Relaxed point defects in CuHoO2 (R-3m)

Each is one defect in a periodic cell, named by the atoms that it adds and removes. Nearby atoms may have rearranged, and its site needn't be the most stable one. Unless it was free, the lattice is the bulk crystal's, which may come from another functional.

O in place of one Ho atom (Cu16Ho15O33, charge -4, atomic moments summing to 0.9 μB), relaxed in r2SCAN:
64
Lattice="6.9977 -4.0401 -5.667 0 8.0802 -5.667 6.9977 4.0401 5.667" pbc="T T T"
O 7.058 4.051 -9.506
Ho 8.799 3.032 -8.425
O 5.259 5.039 -7.609
O 8.824 5.12 -7.613
O 6.96 2.019 -7.549
Cu 6.947 1.765 -5.754
Cu 12.178 5.105 -5.784
Cu 5.082 5.181 -5.815
Cu 9.008 5.253 -5.817
Cu 10.493 7.969 -5.766
Cu 5.326 -0.873 -5.698
Cu 3.573 1.991 -5.704
Cu 1.869 5.152 -5.715
Cu 3.482 8.045 -5.688
Cu 0.112 8.093 -5.637
O 7.008 1.705 -3.98
O 12.288 5.062 -3.968
O 5.026 5.274 -4.047
O 9.079 5.262 -4.037
O 5.292 -0.967 -3.887
O 8.658 -0.928 -3.904
O 3.528 1.998 -3.897
O 10.574 1.998 -3.867
O 1.757 5.12 -3.902
O 7.029 8.13 -3.853
O 10.523 8.092 -3.949
O 3.487 7.907 -3.835
Ho 7.041 -1.96 -2.868
Ho 8.73 1.082 -2.859
Ho 3.636 4.064 -2.944
Ho 10.454 4.055 -2.904
Ho 8.743 7.023 -2.852
Ho 12.257 7.068 -2.948
Ho 1.816 1.049 -2.791
Ho 5.324 1.133 -2.786
Ho 5.31 7.006 -2.821
Ho 7.031 10.118 -2.794
Ho 12.265 1.034 -2.727
O 3.529 -0.055 -1.878
O 10.514 -0.087 -1.917
O 1.781 3.102 -1.934
O 5.191 3.073 -1.853
O 8.841 9.129 -1.864
O 5.201 9.156 -1.936
O 7.018 0.011 -1.776
O 12.3 3.115 -1.848
O 3.533 6.01 -1.787
O 10.568 6.082 -1.843
O 9.06 2.914 -1.744
O 7.058 6.391 -1.695
Cu 1.796 3.07 -0.088
Cu 7.052 0.021 0.018
Cu 8.877 3.029 0.014
Cu 5.214 3.123 -0.042
Cu 3.586 5.969 0.004
Cu 7.016 6.178 0.065
O 3.703 1.939 0.22
O 8.73 3.09 1.812
O 5.478 3.199 1.801
O 7.018 6.026 1.864
Ho 3.544 2.029 2.414
Ho 10.533 2.05 2.705
Ho 7.038 8.1 2.754
O 7.072 4.066 3.904

O in place of one Cu atom (Cu15Ho16O33, charge +1), loosely relaxed in r2SCAN:
64
Lattice="6.9977 -4.0401 -5.667 0 8.0802 -5.667 6.9977 4.0401 5.667" pbc="T T T"
O 6.9 4.001 -9.775
Ho 7.004 -0.014 -8.377
Ho 5.211 3.002 -8.431
Ho 3.492 6.071 -8.375
Ho 10.511 6.069 -8.425
O 8.655 4.984 -7.581
O 7.047 2.078 -7.481
O 5.317 5.052 -7.466
Cu 8.6 4.93 -5.754
Cu 10.333 1.99 -5.686
Cu 7.104 2.084 -5.663
Cu 6.836 8.026 -5.687
Cu 5.332 5.096 -5.649
O 12.82 7.395 -4.941
O 5.192 -1.031 -3.87
O 3.491 2.023 -3.899
O 10.442 1.989 -3.878
O 1.707 4.999 -3.872
O 8.722 5.028 -3.94
O 6.933 8.066 -3.88
O 8.8 -0.975 -3.801
O 7.059 2.016 -3.846
O 12.28 4.992 -3.795
O 5.268 5.094 -3.833
O 3.562 8.114 -3.817
O 10.481 8.144 -3.805
Ho 6.976 -1.984 -2.916
Ho 5.244 1.021 -2.909
Ho 3.504 4.029 -2.881
Ho 10.484 4.014 -2.893
Ho 1.771 7.03 -2.945
Ho 8.717 7.073 -2.923
Ho 1.728 0.997 -2.766
Ho 7.007 4.043 -2.822
Ho 8.77 1.014 -2.742
Ho 5.262 7.084 -2.745
O 5.246 3.019 -1.85
O 10.439 6.036 -1.851
O 3.558 0.046 -1.769
O 6.959 -0.044 -1.834
O 1.811 3.048 -1.755
O 12.198 3.001 -1.81
O 8.762 3.054 -1.788
O 3.432 6.067 -1.835
O 7.035 6.066 -1.803
O 8.706 9.048 -1.813
O 10.59 0.014 -1.713
O 5.295 9.148 -1.723
Cu 3.69 0.088 0.038
Cu 5.184 2.972 -0.037
Cu 12.105 3.016 -0.008
Cu 8.843 3.064 0.021
Cu 10.397 6.023 -0.038
Cu 7.082 6.155 0.007
Cu 8.68 8.955 -0.01
Cu 10.938 0.072 0.087
Cu 1.902 3.136 0.054
Cu 5.472 9.358 0.085
O 5.182 2.983 1.772
O 8.836 3.02 1.827
O 7.039 6.147 1.814
Ho 7.009 2.084 2.808
Ho 5.31 5.03 2.777
O 6.996 4.047 3.683

O in place of one Cu atom (Cu15Ho16O33, charge -1), loosely relaxed in r2SCAN:
64
Lattice="6.9977 -4.0401 -5.667 0 8.0802 -5.667 6.9977 4.0401 5.667" pbc="T T T"
O 6.089 4.572 -10.225
O 7.247 3.894 -9.584
Ho 7.002 0.009 -8.491
Ho 3.514 6.048 -8.496
Ho 8.802 2.995 -8.357
O 6.956 2.023 -7.489
O 5.305 5.013 -7.548
O 8.728 5.076 -7.486
Cu 3.61 2.012 -5.695
Cu 6.912 2.018 -5.677
Cu 5.304 5.008 -5.736
Cu 8.736 5.08 -5.672
Cu 7.081 8.024 -5.707
Cu 3.508 8.08 -5.652
Cu 1.755 5.045 -5.639
O 8.788 -1.02 -3.919
O 3.549 2.001 -3.878
O 6.98 2.014 -3.859
O 10.54 2.007 -3.861
O 5.283 5.028 -3.92
O 12.262 5.012 -3.914
O 8.749 5.06 -3.853
O 7.045 8.06 -3.887
O 10.378 8.083 -3.856
O 5.187 -0.912 -3.847
O 1.763 5.071 -3.825
O 3.476 8.058 -3.839
Ho 6.983 -2.057 -3.028
Ho 12.268 7.1 -3.041
Ho 8.766 0.993 -2.888
Ho 3.528 4.017 -2.906
Ho 10.519 4.038 -2.86
Ho 5.28 7.066 -2.931
Ho 5.255 1.006 -2.756
Ho 7.01 4.034 -2.846
Ho 8.752 7.067 -2.758
Ho 3.499 10.088 -2.826
Ho 12.306 0.973 -2.725
O 7.039 -0.065 -1.862
O 1.788 3.028 -1.865
O 8.763 3.013 -1.85
O 10.572 6.071 -1.851
O 5.265 9.053 -1.861
O 3.479 -0.002 -1.793
O 10.476 -0.015 -1.813
O 5.26 3.063 -1.799
O 12.25 3.051 -1.804
O 3.579 6.026 -1.82
O 6.962 6.045 -1.807
O 8.741 9.105 -1.782
Cu 1.864 3.069 -0.06
Cu 5.247 8.96 -0.054
Cu 10.345 0.011 -0.004
Cu 5.221 3.043 0.015
Cu 8.813 2.965 -0.037
Cu 12.163 3.148 0.005
Cu 3.618 6.04 -0.004
Cu 6.929 6.119 0.007
O 5.22 3.023 1.822
O 8.8 2.992 1.772
O 6.976 6.096 1.814
Ho 7.017 2.064 2.837
Ho 8.72 5.016 2.812
O 7.052 4.023 3.739

O in place of one Cu atom (Cu15Ho16O33, charge -3), loosely relaxed in r2SCAN:
64
Lattice="6.9977 -4.0401 -5.667 0 8.0802 -5.667 6.9977 4.0401 5.667" pbc="T T T"
O 7.001 4.111 -9.33
Ho 5.273 3.108 -8.469
Ho 8.725 3.106 -8.462
Ho 6.998 6.068 -8.436
O 6.997 1.906 -7.615
O 5.163 5.168 -7.493
O 8.838 5.172 -7.491
Cu 6.997 1.825 -5.79
Cu 10.458 7.919 -5.754
Cu 5.459 -0.818 -5.749
Cu 8.537 -0.819 -5.749
Cu 2.141 5.067 -5.661
Cu 4.922 5.149 -5.671
Cu 11.857 5.067 -5.663
Cu 9.077 5.151 -5.67
Cu 3.532 7.92 -5.748
Cu 3.459 2.203 -5.566
Cu 10.538 2.204 -5.567
O 6.995 2.01 -3.958
O 10.532 8.053 -3.952
O 5.356 -0.911 -3.924
O 8.638 -0.912 -3.924
O 5.185 5.08 -3.85
O 3.461 8.055 -3.946
O 3.509 2.103 -3.756
O 10.481 2.106 -3.757
O 8.809 5.08 -3.85
O 2.023 5.188 -3.813
O 11.974 5.187 -3.813
O 6.999 8.261 -3.686
Ho 6.998 4.083 -2.986
Ho 5.225 7.135 -2.867
Ho 8.772 7.133 -2.865
Ho 5.259 1.055 -2.816
Ho 8.735 1.055 -2.821
Ho 3.486 4.091 -2.642
Ho 10.509 4.093 -2.64
Ho 7 10.057 -2.075
O 3.518 -0.016 -1.889
O 10.475 -0.016 -1.895
O 1.641 3.116 -1.893
O 12.354 3.119 -1.892
O 6.996 6.051 -1.922
O 4.967 9.095 -1.853
O 9.034 9.094 -1.852
O 5.363 3.067 -1.778
O 8.634 3.063 -1.78
O 7.001 0.098 -1.692
O 3.555 6.165 -1.707
O 10.446 6.168 -1.706
Cu 6.996 5.956 -0.109
Cu 8.537 3.06 0.05
O 7 9.01 -0.007
Cu 7.001 0.236 0.146
Cu 5.461 3.061 0.052
O 6.997 6.03 1.704
O 5.324 3.07 1.86
O 8.669 3.07 1.859
Ho 6.998 8.257 2.138
Ho 3.501 2.069 2.592
Ho 10.495 2.07 2.592
Ho 5.332 5.066 2.905
Ho 8.662 5.064 2.905
O 6.998 4.133 3.948

O in place of one Cu atom (Cu15Ho16O33, charge -2, atomic moments summing to 1 μB), relaxed in r2SCAN:
64
Lattice="6.9977 -4.0401 -5.667 0 8.0802 -5.667 6.9977 4.0401 5.667" pbc="T T T"
O 7 4.105 -9.33
Ho 5.279 3.104 -8.47
Ho 8.72 3.103 -8.467
Ho 6.999 6.071 -8.461
O 6.998 1.915 -7.579
O 5.156 5.17 -7.488
O 8.845 5.173 -7.486
Cu 8.545 -0.826 -5.75
Cu 6.996 1.851 -5.755
Cu 5.451 -0.824 -5.748
Cu 1.995 5.076 -5.661
Cu 12.007 5.073 -5.662
Cu 5.041 5.155 -5.674
Cu 8.957 5.156 -5.671
Cu 3.54 8.007 -5.739
Cu 10.452 8.006 -5.742
Cu 3.489 2.162 -5.58
Cu 10.508 2.166 -5.58
O 5.339 -0.92 -3.926
O 8.655 -0.921 -3.928
O 6.994 2.017 -3.93
O 5.183 5.075 -3.858
O 8.809 5.075 -3.856
O 3.466 8.07 -3.934
O 10.529 8.067 -3.937
O 3.507 2.108 -3.767
O 10.483 2.108 -3.768
O 1.994 5.164 -3.822
O 12.005 5.163 -3.822
O 6.998 8.232 -3.735
Ho 6.997 4.075 -2.956
Ho 5.231 7.133 -2.865
Ho 8.765 7.132 -2.863
Ho 5.255 1.052 -2.82
Ho 8.738 1.052 -2.823
Ho 3.494 4.085 -2.64
Ho 10.503 4.086 -2.641
Ho 7 10.107 -2.256
O 3.51 -0.008 -1.882
O 10.482 -0.007 -1.886
O 1.623 3.125 -1.899
O 12.374 3.129 -1.896
O 6.996 6.056 -1.916
O 5.35 3.063 -1.769
O 8.648 3.061 -1.771
O 5.001 9.106 -1.84
O 9 9.107 -1.839
O 7 0.078 -1.73
O 3.546 6.16 -1.72
O 10.453 6.16 -1.72
Cu 6.997 5.951 -0.102
O 7.001 9.037 0.001
Cu 7.001 0.18 0.1
Cu 8.527 3.05 0.057
Cu 5.469 3.051 0.059
O 6.997 6.029 1.71
O 5.365 3.043 1.876
O 8.627 3.041 1.874
Ho 6.999 8.212 2.291
Ho 3.503 2.081 2.606
Ho 10.493 2.08 2.604
Ho 5.33 5.069 2.901
Ho 8.665 5.066 2.9
O 6.998 4.14 3.934

Ho in place of one O atom (Cu16Ho17O31, charge +1), loosely relaxed in r2SCAN:
64
Lattice="6.9977 -4.0401 -5.667 0 8.0802 -5.667 6.9977 4.0401 5.667" pbc="T T T"
Ho 6.997 0.014 -8.398
Ho 3.503 6.08 -8.329
Ho 10.492 6.078 -8.324
O 6.999 2.106 -7.483
O 5.382 5.029 -7.521
O 8.613 5.025 -7.53
Cu 6.997 2.145 -5.654
Cu 3.493 2.237 -5.686
Cu 10.5 2.243 -5.684
Cu 2.63 4.624 -5.734
Cu 11.377 4.623 -5.733
Cu 5.123 4.942 -5.668
Cu 8.892 4.935 -5.676
Cu 6.995 8.043 -5.661
Cu 3.512 8.142 -5.531
Cu 10.479 8.14 -5.53
Cu 6.999 -3.516 -5.344
O 1.493 5.189 -4.128
O 12.512 5.199 -4.123
O 5.165 -0.984 -3.812
O 8.828 -0.984 -3.809
O 3.44 1.939 -3.849
O 10.549 1.933 -3.845
O 6.995 2.053 -3.835
O 5.32 5.125 -3.824
O 8.673 5.125 -3.829
O 6.995 7.991 -3.846
O 3.587 8.134 -3.709
O 10.411 8.134 -3.708
Ho 3.507 4.031 -3.016
Ho 10.488 4.031 -3.028
Ho 6.997 -1.911 -2.859
Ho 5.22 1.041 -2.815
Ho 8.771 1.04 -2.815
Ho 7 4.067 -2.77
Ho 1.811 7.076 -2.793
Ho 12.186 7.079 -2.789
Ho 1.755 0.99 -2.679
Ho 12.235 0.99 -2.679
Ho 5.271 7.071 -2.682
Ho 8.72 7.068 -2.69
O 3.422 5.969 -1.864
O 10.571 5.973 -1.864
O 6.995 0.036 -1.808
O 1.784 3.095 -1.796
O 5.166 3.079 -1.835
O 8.834 3.079 -1.838
O 12.208 3.096 -1.8
O 3.52 0.027 -1.681
O 10.471 0.027 -1.679
O 6.997 6.054 -1.66
O 5.511 9.217 -1.667
O 8.494 9.213 -1.665
Ho 7 9.927 -0.108
Cu 1.743 2.956 0.034
Cu 12.246 2.961 0.03
Cu 5.104 3.068 -0.014
Cu 8.892 3.071 -0.016
Cu 6.991 6.037 0.154
O 5.142 3.078 1.813
O 8.853 3.081 1.811
O 6.996 6.018 1.974
Ho 6.997 2.049 2.404
O 6.998 3.794 4.025

Ho in place of one O atom (Cu16Ho17O31, charge +3), relaxed in r2SCAN:
64
Lattice="6.9977 -4.0401 -5.667 0 8.0802 -5.667 6.9977 4.0401 5.667" pbc="T T T"
Ho 7 -0.012 -8.431
Ho 3.497 6.101 -8.433
Ho 10.5 6.103 -8.434
O 6.999 2.103 -7.541
O 5.291 5.029 -7.468
O 8.707 5.029 -7.472
Cu 6.996 2.099 -5.705
Cu 2.586 4.63 -5.707
Cu 11.41 4.632 -5.706
Cu 5.123 5.01 -5.652
Cu 8.873 5.013 -5.656
Cu 6.998 8.064 -5.676
Cu 5.357 -1.095 -5.616
Cu 8.638 -1.094 -5.611
Cu 3.458 2.153 -5.635
Cu 10.537 2.153 -5.637
Cu 10.462 8.139 -5.58
Cu 7 -3.572 -5.273
O 1.579 5.145 -4.098
O 12.417 5.143 -4.096
O 6.995 2.055 -3.883
O 6.998 8.009 -3.865
O 5.22 -1.002 -3.803
O 8.775 -0.998 -3.799
O 3.419 2.016 -3.822
O 10.572 2.014 -3.825
O 5.228 5.101 -3.843
O 8.766 5.1 -3.846
O 3.575 8.13 -3.759
O 10.421 8.128 -3.759
Ho 6.997 -1.913 -2.764
Ho 5.233 1.048 -2.844
Ho 8.759 1.051 -2.842
Ho 3.489 4.036 -2.841
Ho 10.506 4.036 -2.843
Ho 6.999 4.059 -2.826
Ho 1.827 7.083 -2.806
Ho 12.17 7.083 -2.804
Ho 1.735 0.99 -2.663
Ho 12.259 0.988 -2.667
Ho 5.275 7.078 -2.75
Ho 8.719 7.076 -2.749
O 6.996 0.062 -1.814
O 1.744 3.078 -1.761
O 5.212 3.081 -1.835
O 8.787 3.083 -1.832
O 12.254 3.077 -1.767
O 3.459 6.053 -1.789
O 10.537 6.052 -1.788
O 3.528 0.021 -1.73
O 10.467 0.023 -1.729
O 6.997 6.054 -1.721
O 5.444 9.175 -1.659
O 8.551 9.174 -1.659
Ho 6.998 9.908 -0.15
Cu 5.205 3.118 -0.022
Cu 8.792 3.12 -0.018
Cu 3.529 0.061 0.086
Cu 6.995 5.995 0.1
O 5.18 3.105 1.797
O 8.817 3.107 1.801
O 6.999 5.997 1.931
Ho 6.997 2.054 2.394
O 6.997 3.725 4.057

Ho in place of one O atom (Cu16Ho17O31, charge +5), loosely relaxed in r2SCAN:
64
Lattice="6.9977 -4.0401 -5.667 0 8.0802 -5.667 6.9977 4.0401 5.667" pbc="T T T"
Ho 6.998 -0.007 -8.48
Ho 10.497 6.078 -8.45
Ho 3.5 6.075 -8.447
O 6.997 2.097 -7.539
O 5.306 5.01 -7.468
O 8.693 5.012 -7.472
Cu 6.999 -2.913 -5.917
Cu 6.995 2.093 -5.706
Cu 2.585 4.68 -5.67
Cu 11.413 4.676 -5.672
Cu 5.383 -1.084 -5.629
Cu 8.61 -1.083 -5.627
Cu 3.39 2.173 -5.605
Cu 10.607 2.171 -5.606
Cu 5.136 4.989 -5.646
Cu 8.862 4.991 -5.649
Cu 3.557 8.05 -5.583
Cu 10.435 8.055 -5.583
O 12.443 5.25 -4.104
O 1.551 5.251 -4.103
O 6.994 2.037 -3.892
O 6.998 8.023 -3.865
O 5.269 -1.047 -3.823
O 8.722 -1.045 -3.821
O 3.436 2.021 -3.806
O 10.556 2.018 -3.807
O 5.235 5.084 -3.842
O 8.761 5.085 -3.843
O 3.532 8.076 -3.756
O 10.465 8.075 -3.756
Ho 5.24 1.043 -2.849
Ho 8.751 1.046 -2.849
Ho 3.541 4.018 -2.817
Ho 7 4.043 -2.821
Ho 10.454 4.017 -2.819
Ho 5.301 7.071 -2.771
Ho 8.695 7.071 -2.77
Ho 1.796 0.992 -2.731
Ho 12.2 0.991 -2.732
Ho 6.996 -1.846 -2.632
Ho 1.912 7.012 -2.635
Ho 12.083 7.012 -2.635
O 6.997 0.082 -1.791
O 5.226 3.05 -1.824
O 1.744 3.097 -1.773
O 8.773 3.051 -1.82
O 12.253 3.095 -1.776
O 3.549 -0.011 -1.738
O 10.446 -0.009 -1.738
O 3.544 6.019 -1.741
O 6.997 6.045 -1.724
O 10.453 6.018 -1.74
O 5.451 9.166 -1.66
O 8.545 9.166 -1.657
Ho 6.997 9.89 -0.169
Cu 6.998 0.01 0.004
Cu 5.231 3.07 -0.012
Cu 8.765 3.07 -0.008
Cu 6.995 5.986 0.099
O 5.187 3.086 1.808
O 8.811 3.088 1.811
O 6.998 5.977 1.935
Ho 6.998 2.034 2.396
O 6.998 3.722 4.214

Ho in place of one O atom (Cu16Ho17O31, charge -1), loosely relaxed in r2SCAN:
64
Lattice="6.9977 -4.0401 -5.667 0 8.0802 -5.667 6.9977 4.0401 5.667" pbc="T T T"
Ho 6.997 0.04 -8.455
Ho 5.149 3.02 -8.331
Ho 8.846 3.019 -8.333
Ho 3.513 6.048 -8.29
Ho 10.481 6.047 -8.289
O 5.433 5.064 -7.564
O 8.563 5.06 -7.566
O 6.998 2.08 -7.443
Cu 3.558 2.524 -5.683
Cu 10.442 2.527 -5.685
Cu 2.49 4.634 -5.737
Cu 11.509 4.636 -5.735
Cu 4.875 4.7 -5.681
Cu 9.121 4.704 -5.682
Cu 6.992 2.149 -5.624
Cu 6.997 8.03 -5.642
Cu 6.999 -3.327 -5.456
Cu 3.497 8.109 -5.498
Cu 10.493 8.11 -5.499
O 1.439 5.307 -4.119
O 12.557 5.311 -4.119
O 5.132 -0.966 -3.835
O 8.863 -0.964 -3.835
O 3.459 1.854 -3.822
O 10.534 1.856 -3.822
O 6.995 2.032 -3.815
O 5.355 5.148 -3.816
O 8.642 5.148 -3.815
O 6.997 7.959 -3.825
O 3.592 8.11 -3.675
O 10.404 8.112 -3.675
Ho 3.536 4.013 -3.087
Ho 10.463 4.014 -3.086
Ho 6.998 -1.909 -2.907
Ho 5.21 1.027 -2.794
Ho 8.783 1.027 -2.796
Ho 6.997 4.077 -2.814
Ho 1.77 0.987 -2.707
Ho 12.224 0.987 -2.708
Ho 5.253 7.03 -2.631
Ho 8.743 7.032 -2.632
O 3.434 5.848 -1.881
O 10.561 5.85 -1.88
O 6.997 0.014 -1.791
O 1.764 3.096 -1.829
O 5.177 3.067 -1.842
O 8.822 3.069 -1.842
O 12.233 3.093 -1.83
O 5.558 9.301 -1.688
O 8.439 9.299 -1.687
O 3.509 0.002 -1.648
O 10.484 0.003 -1.649
O 6.999 6.034 -1.643
Ho 6.998 10.091 -0.113
Cu 1.714 2.931 0.007
Cu 12.28 2.93 0.007
Cu 5.109 3.051 -0.022
Cu 8.886 3.052 -0.023
Cu 6.995 6.047 0.157
O 5.125 3.063 1.801
O 8.87 3.065 1.8
O 6.998 6.023 1.962
Ho 6.999 2.021 2.385
O 6.997 3.821 3.973

Ho in place of one O atom (Cu16Ho17O31, charge -3), loosely relaxed in r2SCAN:
64
Lattice="6.9977 -4.0401 -5.667 0 8.0802 -5.667 6.9977 4.0401 5.667" pbc="T T T"
Ho 8.807 3.049 -8.39
Ho 5.188 3.051 -8.386
Ho 6.998 -0.006 -8.307
Ho 3.54 6.092 -8.326
Ho 10.455 6.092 -8.33
O 5.452 5.082 -7.605
O 8.544 5.08 -7.609
O 6.998 2.099 -7.44
Cu 2.537 4.621 -5.777
Cu 11.459 4.618 -5.778
Cu 5.792 -1.368 -5.676
Cu 8.199 -1.372 -5.68
Cu 3.631 2.517 -5.694
Cu 10.366 2.514 -5.695
Cu 4.906 4.711 -5.706
Cu 9.088 4.713 -5.709
Cu 6.997 8.054 -5.66
Cu 6.995 2.155 -5.625
Cu 3.473 8.112 -5.485
Cu 10.519 8.112 -5.483
Cu 6.998 -3.497 -5.366
O 1.457 5.212 -4.092
O 12.535 5.214 -4.092
O 5.071 -0.914 -3.822
O 8.922 -0.912 -3.825
O 3.444 1.854 -3.829
O 10.55 1.856 -3.826
O 6.997 2.053 -3.817
O 5.387 5.179 -3.832
O 8.611 5.18 -3.833
O 6.998 7.979 -3.841
O 3.595 8.133 -3.675
O 10.401 8.134 -3.673
Ho 3.508 4.027 -3.111
Ho 10.49 4.029 -3.11
Ho 6.997 -1.875 -3.041
Ho 5.2 1.034 -2.814
Ho 8.795 1.034 -2.814
Ho 6.999 4.093 -2.804
Ho 1.752 1.037 -2.596
Ho 12.243 1.037 -2.595
Ho 5.248 7.046 -2.644
Ho 8.747 7.047 -2.644
O 1.885 3.162 -1.873
O 12.112 3.163 -1.868
O 3.434 5.89 -1.917
O 10.561 5.892 -1.915
O 6.997 0.035 -1.811
O 5.188 3.094 -1.834
O 8.813 3.095 -1.833
O 5.536 9.246 -1.689
O 8.458 9.245 -1.687
O 3.515 0.02 -1.626
O 10.479 0.018 -1.625
O 6.998 6.059 -1.618
Cu 5.183 3.119 -0.01
Cu 8.819 3.121 -0.009
Ho 6.996 9.96 -0.038
Cu 6.996 6.037 0.191
O 5.147 3.111 1.816
O 8.85 3.111 1.816
O 6.996 6.009 2.007
Ho 6.999 2.056 2.44
O 6.998 3.711 4

Ho in place of one O atom (Cu16Ho17O31, charge +2, atomic moments summing to 0.7 μB), loosely relaxed in r2SCAN:
64
Lattice="6.9977 -4.0401 -5.667 0 8.0802 -5.667 6.9977 4.0401 5.667" pbc="T T T"
Ho 6.997 0.007 -8.408
Ho 3.502 6.093 -8.381
Ho 10.491 6.089 -8.362
O 7 2.108 -7.514
O 5.337 5.03 -7.482
O 8.648 5.026 -7.49
Cu 6.998 2.118 -5.683
Cu 3.464 2.166 -5.666
Cu 10.517 2.197 -5.667
Cu 2.616 4.619 -5.722
Cu 11.387 4.625 -5.721
Cu 8.86 4.966 -5.65
Cu 6.992 8.052 -5.674
Cu 5.276 -1.097 -5.634
Cu 8.718 -1.095 -5.628
Cu 5.148 4.978 -5.648
Cu 3.518 8.144 -5.557
Cu 10.475 8.141 -5.554
Cu 7.003 -3.554 -5.306
O 1.54 5.163 -4.119
O 12.483 5.181 -4.119
O 6.994 2.059 -3.861
O 6.994 8.003 -3.859
O 5.19 -0.995 -3.813
O 8.806 -0.994 -3.807
O 3.431 1.977 -3.842
O 10.556 1.966 -3.842
O 5.283 5.113 -3.825
O 8.7 5.114 -3.824
O 3.58 8.136 -3.734
O 10.42 8.132 -3.732
Ho 10.495 4.033 -2.964
Ho 3.501 4.034 -2.931
Ho 6.999 -1.914 -2.816
Ho 5.229 1.043 -2.833
Ho 8.765 1.044 -2.832
Ho 6.998 4.06 -2.778
Ho 1.813 7.088 -2.804
Ho 12.185 7.086 -2.802
Ho 1.744 0.989 -2.672
Ho 12.243 0.989 -2.675
Ho 5.272 7.082 -2.711
Ho 8.716 7.075 -2.727
O 6.995 0.047 -1.816
O 1.77 3.088 -1.784
O 5.179 3.076 -1.829
O 8.824 3.081 -1.837
O 12.222 3.09 -1.791
O 3.435 6.012 -1.835
O 10.555 6.013 -1.832
O 3.526 0.026 -1.706
O 10.467 0.028 -1.702
O 6.995 6.063 -1.683
O 5.491 9.201 -1.662
O 8.528 9.192 -1.66
Ho 7.001 9.909 -0.112
Cu 5.119 3.085 -0.01
Cu 8.88 3.097 -0.018
Cu 6.988 6.036 0.136
O 5.152 3.086 1.812
O 8.843 3.093 1.805
O 6.997 6.016 1.96
Ho 6.997 2.056 2.399
O 7 3.77 4.03

Ho in place of one O atom (Cu16Ho17O31, charge +4, atomic moments summing to 0.6 μB), loosely relaxed in r2SCAN:
64
Lattice="6.9977 -4.0401 -5.667 0 8.0802 -5.667 6.9977 4.0401 5.667" pbc="T T T"
Ho 6.999 -0.012 -8.457
Ho 3.5 6.102 -8.431
Ho 10.496 6.104 -8.433
O 6.998 2.1 -7.546
O 5.302 5.023 -7.468
O 8.696 5.023 -7.472
Cu 6.994 2.099 -5.712
Cu 2.587 4.647 -5.695
Cu 11.41 4.648 -5.694
Cu 8.859 4.999 -5.651
Cu 6.997 8.069 -5.675
Cu 7.003 -3.268 -5.603
Cu 5.412 -1.141 -5.612
Cu 8.584 -1.139 -5.609
Cu 3.429 2.159 -5.623
Cu 10.571 2.159 -5.625
Cu 5.136 4.997 -5.648
O 1.576 5.195 -4.101
O 12.419 5.193 -4.098
O 6.994 2.044 -3.894
O 6.997 8.011 -3.869
O 5.235 -1.015 -3.804
O 8.758 -1.013 -3.802
O 3.427 2.017 -3.817
O 10.566 2.014 -3.819
O 5.229 5.089 -3.839
O 8.765 5.089 -3.842
O 3.556 8.118 -3.754
O 10.441 8.116 -3.754
Ho 5.239 1.049 -2.845
Ho 8.752 1.051 -2.845
Ho 3.517 4.017 -2.823
Ho 6.999 4.043 -2.825
Ho 10.478 4.017 -2.826
Ho 5.287 7.072 -2.765
Ho 8.708 7.071 -2.764
Ho 6.997 -1.881 -2.718
Ho 1.759 0.998 -2.703
Ho 12.237 0.997 -2.704
Ho 1.869 7.049 -2.723
Ho 12.127 7.05 -2.722
O 6.996 0.061 -1.809
O 1.739 3.08 -1.758
O 5.221 3.065 -1.824
O 8.777 3.066 -1.822
O 12.26 3.079 -1.762
O 3.494 6.037 -1.769
O 10.503 6.036 -1.768
O 3.532 0.023 -1.73
O 10.462 0.024 -1.73
O 6.997 6.047 -1.734
O 5.451 9.171 -1.651
O 8.543 9.172 -1.65
Ho 6.998 9.917 -0.145
Cu 5.229 3.09 -0.01
Cu 8.766 3.089 -0.008
Cu 3.528 0.067 0.089
Cu 10.46 0.065 0.088
Cu 6.995 5.995 0.088
O 5.187 3.093 1.808
O 8.81 3.094 1.81
O 6.998 5.994 1.921
Ho 6.997 2.036 2.396
O 6.998 3.724 4.114

Ho in place of one O atom (Cu16Ho17O31, charge -2, atomic moments summing to 0.7 μB), loosely relaxed in r2SCAN:
64
Lattice="6.9977 -4.0401 -5.667 0 8.0802 -5.667 6.9977 4.0401 5.667" pbc="T T T"
Ho 6.998 0.026 -8.419
Ho 5.171 3.034 -8.356
Ho 8.825 3.031 -8.358
Ho 3.533 6.071 -8.312
Ho 10.461 6.072 -8.315
O 5.443 5.071 -7.581
O 8.553 5.067 -7.585
O 6.998 2.083 -7.441
Cu 2.513 4.616 -5.764
Cu 11.482 4.615 -5.764
Cu 5.627 -1.236 -5.659
Cu 8.361 -1.24 -5.661
Cu 3.601 2.515 -5.68
Cu 10.397 2.514 -5.681
Cu 4.889 4.697 -5.691
Cu 9.105 4.7 -5.693
Cu 6.994 2.145 -5.623
Cu 6.997 8.045 -5.648
Cu 3.477 8.12 -5.489
Cu 10.511 8.113 -5.489
Cu 6.999 -3.369 -5.429
O 1.451 5.269 -4.119
O 12.541 5.27 -4.118
O 5.114 -0.934 -3.824
O 8.88 -0.931 -3.825
O 3.449 1.854 -3.814
O 10.544 1.856 -3.813
O 6.996 2.043 -3.814
O 5.366 5.16 -3.822
O 8.633 5.161 -3.823
O 6.998 7.966 -3.831
O 3.589 8.122 -3.673
O 10.406 8.122 -3.672
Ho 3.517 4.02 -3.092
Ho 10.481 4.021 -3.092
Ho 6.997 -1.891 -2.97
Ho 5.207 1.031 -2.799
Ho 8.787 1.032 -2.799
Ho 7 4.085 -2.811
Ho 1.758 1.012 -2.644
Ho 12.237 1.01 -2.648
Ho 5.249 7.038 -2.637
Ho 8.747 7.039 -2.636
O 1.801 3.139 -1.853
O 12.199 3.134 -1.853
O 3.431 5.867 -1.895
O 10.566 5.87 -1.894
O 6.997 0.026 -1.797
O 5.178 3.083 -1.837
O 8.823 3.084 -1.835
O 5.542 9.273 -1.692
O 8.453 9.273 -1.69
O 3.512 0.009 -1.635
O 10.482 0.009 -1.635
O 6.998 6.046 -1.635
Ho 6.996 10.036 -0.087
Cu 5.135 3.079 -0.016
Cu 8.865 3.08 -0.014
Cu 6.995 6.039 0.169
O 5.13 3.086 1.808
O 8.866 3.088 1.81
O 6.998 6.006 1.978
Ho 6.998 2.039 2.408
O 6.998 3.752 3.974
